Relaxed structures: P-4m2 InGaP2(112) [zincblende (110)] on F-43m BeTe(110)

1 cell of InGaP2(112) on 2 of BeTe(110), with [1-10] along [001]; the film is strained by +0.2% and −0.5% in the plane and +0.1% along its normal. The learned potential PET-MAD placed the film on the substrate, for up to three pairs of terminations. DFT then relaxed up to 6 Å on each side of the interface, with the rest of the substrate held and the rest of the film rigid, and the same atoms of each slab alone.

The interface (20 Be, 11 Ga, 11 In, 22 P and 20 Te atoms), relaxed in r2SCAN+rVV10:
84
Lattice="0 5.6448 0 -7.983 0 0 0 0 53.76" pbc="T T F"
Te -7.978 1.301 6.695
Te -3.986 1.301 6.695
Be -5.982 2.413 7.336
Be -1.99 2.413 7.336
Be -7.981 0.013 8.776
Be -3.989 0.013 8.776
Te -5.985 4.237 8.859
Te -1.993 4.237 8.859
Te -7.981 1.399 10.823
Te -3.989 1.399 10.823
Be -5.985 2.812 10.849
Be -1.994 2.812 10.849
Be -3.991 0 12.819
Be 0 0 12.819
Te -5.987 4.234 12.819
Te -1.996 4.234 12.819
Te -3.991 1.411 14.815
Te 0 1.411 14.815
Be -5.987 2.822 14.815
Be -1.996 2.822 14.815
Be -3.991 0 16.811
Be 0 0 16.811
Te -5.987 4.234 16.811
Te -1.996 4.234 16.811
Te -3.991 1.411 18.807
Te 0 1.411 18.807
Be -5.987 2.822 18.807
Be -1.996 2.822 18.807
Be -3.992 0.009 20.806
Be -0.005 0.002 20.795
Te -5.988 4.244 20.782
Te -1.999 4.235 20.779
Be -5.991 2.808 22.741
Te -7.98 1.408 22.789
Te -4.001 1.41 22.816
Be -1.998 2.822 22.757
Te -5.988 4.206 24.719
Te -1.998 4.339 24.663
Be -7.939 0.053 24.849
Be -4.039 0.026 24.868
P -7.904 1.242 26.617
P -4.095 1.108 26.71
Ga -5.96 2.549 26.84
In -2.049 2.561 26.826
P -5.926 4.032 28.669
Ga -4.017 5.439 28.705
In -0.035 5.447 28.694
P -2.118 4.029 28.848
P -3.959 1.201 30.631
In -6.045 2.612 30.746
Ga -2.047 2.611 30.745
P -0.142 1.192 30.807
P -1.981 4.022 32.648
In -4.061 5.443 32.736
Ga -0.075 5.444 32.73
P -6.149 4.032 32.818
P -0.011 1.2 34.656
Ga -6.089 2.622 34.737
In -2.091 2.621 34.744
P -4.179 1.21 34.825
P -6.025 4.022 36.663
Ga -4.119 5.444 36.745
P -2.209 4.032 36.833
In -0.122 5.443 36.751
P -4.055 1.2 38.671
P -0.239 1.21 38.84
In -6.135 2.621 38.759
Ga -2.149 2.622 38.752
P -2.085 4.022 40.678
P -6.253 4.032 40.847
In -4.165 5.443 40.766
Ga -0.18 5.444 40.76
P -0.11 1.16 42.711
Ga -6.195 2.603 42.74
In -2.175 2.606 42.742
P -4.271 1.198 42.864
P -6.119 4.037 44.663
P -2.305 4.021 44.847
Ga -4.209 5.436 44.813
In -0.222 5.447 44.888
Ga -2.268 2.217 46.333
In -6.177 2.249 46.394
P -4.115 0.936 46.908
P -0.342 1.159 47.065

The strained slab of P-4m2 InGaP2(112) [zincblende (110)] alone (11 Ga, 11 In and 22 P atoms), relaxed in r2SCAN+rVV10:
44
Lattice="0 5.6448 0 -7.983 0 0 0 0 34.56" pbc="T T F"
P -7.883 1.163 6.956
P -4.136 0.931 7.115
In -2.061 2.234 7.616
Ga -5.97 2.221 7.717
In -0.032 5.452 9.124
P -5.925 4.032 9.188
Ga -4.016 5.447 9.208
P -2.116 4.033 9.353
P -3.957 1.199 11.166
P -0.145 1.161 11.306
In -6.057 2.601 11.287
Ga -2.038 2.606 11.28
P -1.981 4.022 13.182
In -4.061 5.443 13.27
Ga -0.075 5.444 13.263
P -6.149 4.032 13.351
P -0.011 1.2 15.189
Ga -6.089 2.622 15.271
In -2.091 2.621 15.277
P -4.179 1.21 15.358
P -6.025 4.022 17.197
Ga -4.119 5.444 17.278
In -0.122 5.443 17.284
P -2.209 4.032 17.366
P -4.055 1.2 19.204
In -6.135 2.621 19.292
Ga -2.149 2.622 19.285
P -0.239 1.21 19.373
P -2.085 4.022 21.211
In -4.165 5.443 21.299
Ga -0.18 5.444 21.293
P -6.253 4.032 21.381
P -0.11 1.16 23.244
Ga -6.195 2.603 23.273
In -2.175 2.606 23.276
P -4.271 1.198 23.398
P -6.119 4.037 25.196
Ga -4.209 5.436 25.346
P -2.305 4.021 25.38
In -0.222 5.447 25.422
In -6.177 2.249 26.927
Ga -2.268 2.217 26.866
P -4.115 0.936 27.441
P -0.342 1.159 27.598
